Relaxed point defects in CdZn2Se3 (Cc)

Each is one defect in a periodic cell, named by the atoms that it adds and removes. Nearby atoms may have rearranged, and its site needn't be the most stable one. Unless it was free, the lattice is the bulk crystal's, which may come from another functional.

Cu in place of one Cd atom (Cd7CuSe24Zn16, atomic moments summing to 0.8 μB), relaxed in HSE06:
48
Lattice="-5.8611 6.1578 6.666 -5.8611 -6.1578 6.666 8.3063 6.1578 6.6788" pbc="T T T"
Se 0.07 1.169 2.381
Cd -1.121 -1.033 3.257
Se -4.777 1.008 5.815
Se -1.079 3.204 5.767
Se -4.7 -3.079 5.903
Se -1.104 -1.162 5.895
Se 2.461 4.996 5.959
Se -4.733 5.138 6.034
Zn -2.367 5.133 6.631
Cu -5.848 -5.095 6.651
Zn -5.852 -1.046 6.658
Cd -2.285 1.054 6.675
Zn 1.216 3.025 6.679
Zn -5.845 3.053 6.661
Zn 4.793 5.159 6.704
Se -2.216 -3.212 9.117
Se -5.938 -1.002 9.115
Se -5.76 2.938 9.132
Se -2.396 5.134 9.099
Se 1.314 2.921 9.151
Se 4.666 5.125 9.172
Se -2.22 1.153 9.304
Se 1.292 7.312 9.282
Zn -3.486 7.175 9.924
Zn -7.008 -3.037 9.953
Cd -3.455 -1.069 9.999
Zn -7.027 1.022 9.994
Zn -3.467 3.129 10.022
Cd 0.085 5.086 9.993
Zn 3.614 7.171 10.04
Zn 0.093 1.017 10.105
Zn 3.595 3.101 10.093
Se -7.112 1.003 12.449
Se -3.611 7.164 12.398
Se -3.376 3.217 12.485
Se 0.145 9.373 12.487
Se 0.122 1.003 12.581
Se 0.116 5.001 12.62
Cd -4.625 1.061 13.319
Zn -8.217 3.016 13.312
Zn -4.648 5.13 13.34
Cd -1.124 7.22 13.298
Zn -1.066 2.996 13.364
Se -1.026 2.957 15.841
Se -4.725 5.16 15.805
Se -1.051 7.31 15.939
Zn -5.787 3.135 16.689
Cd -2.26 5.117 16.74

Cu in place of one Cd atom (Cd7CuSe24Zn16, charge -1), relaxed in HSE06:
48
Lattice="-5.8611 6.1578 6.666 -5.8611 -6.1578 6.666 8.3063 6.1578 6.6788" pbc="T T T"
Se 0.058 1.164 2.429
Cd -1.109 -0.998 3.28
Se -4.789 1.005 5.808
Se -1.086 3.227 5.794
Se -4.703 -3.089 5.857
Se -1.114 -1.176 5.919
Se 2.465 5.004 5.951
Se -4.734 5.158 6.006
Zn -5.833 -1.083 6.648
Zn -2.399 5.141 6.646
Cd -2.293 1.055 6.661
Zn 1.215 3.029 6.687
Zn -5.819 3.085 6.652
Zn 4.811 5.189 6.683
Se -2.228 -3.226 9.127
Se -5.95 -1.013 9.12
Se -5.771 2.945 9.134
Se 1.319 2.929 9.148
Se -2.411 5.152 9.123
Se 4.675 5.134 9.155
Se -2.236 1.149 9.294
Se 1.289 7.305 9.282
Zn -6.987 -3.081 9.982
Cd -3.468 -1.073 9.986
Zn -7.022 1.02 9.995
Zn -3.476 3.131 10.014
Cd 0.071 5.081 9.993
Zn -3.549 7.181 9.965
Zn 3.624 7.174 10.029
Zn 0.084 1.019 10.103
Zn 3.616 3.119 10.095
Se -3.595 7.161 12.441
Se -7.111 1.001 12.455
Se 0.129 1.006 12.54
Se -3.371 3.211 12.483
Se 0.151 9.374 12.482
Se 0.121 5.003 12.617
Cd -4.631 1.061 13.319
Cu 2.447 1.071 13.329
Zn -8.255 3.01 13.313
Zn -4.653 5.126 13.348
Cd -1.101 7.221 13.312
Zn -1.047 2.973 13.351
Se -1.016 2.956 15.831
Se -4.725 5.154 15.804
Se -1.042 7.305 15.936
Zn -5.796 3.134 16.685
Cd -2.247 5.099 16.75

Cu in place of one Cd atom (Cd7CuSe24Zn16, charge +1, atomic moments summing to 1.6 μB), relaxed in HSE06:
48
Lattice="-5.8611 6.1578 6.666 -5.8611 -6.1578 6.666 8.3063 6.1578 6.6788" pbc="T T T"
Se 0.105 1.164 2.396
Cd -1.112 -1.034 3.264
Se -4.768 1.008 5.803
Se -1.09 3.226 5.761
Se -4.752 -3.065 5.909
Se -1.123 -1.18 5.902
Se 2.479 5.025 5.96
Se -4.778 5.129 6.051
Cu -5.84 -5.099 6.648
Zn -2.374 5.146 6.648
Cd -2.271 1.057 6.672
Zn -5.858 3.022 6.672
Zn 1.222 3.049 6.668
Zn 4.826 5.157 6.704
Se -2.23 -3.213 9.128
Se -5.939 -0.994 9.123
Se -5.756 2.939 9.139
Se 1.309 2.942 9.137
Se -2.414 5.136 9.111
Se 4.665 5.123 9.178
Se -2.226 1.146 9.303
Se 1.283 7.306 9.29
Zn -6.992 -3.038 9.948
Cd -3.457 -1.064 9.998
Zn -7.02 1.028 9.992
Zn 0.102 1.019 10.044
Zn -3.46 3.12 10.024
Cd 0.071 5.091 9.991
Zn -3.47 7.174 9.967
Zn 3.618 7.172 10.026
Zn 3.583 3.096 10.082
Se -3.625 7.161 12.429
Se -7.126 1.002 12.451
Se 0.148 1.007 12.516
Se -3.356 3.197 12.487
Se 0.139 9.36 12.486
Se 0.108 5.018 12.617
Cd -4.635 1.065 13.331
Zn -8.238 3.002 13.332
Zn -4.644 5.108 13.332
Zn 2.443 5.145 13.343
Cd -1.134 7.221 13.318
Zn -1.034 3.003 13.369
Se -1.022 2.962 15.846
Se -4.734 5.144 15.796
Se -1.051 7.303 15.953
Zn -5.793 3.126 16.689
Cd -2.269 5.111 16.732
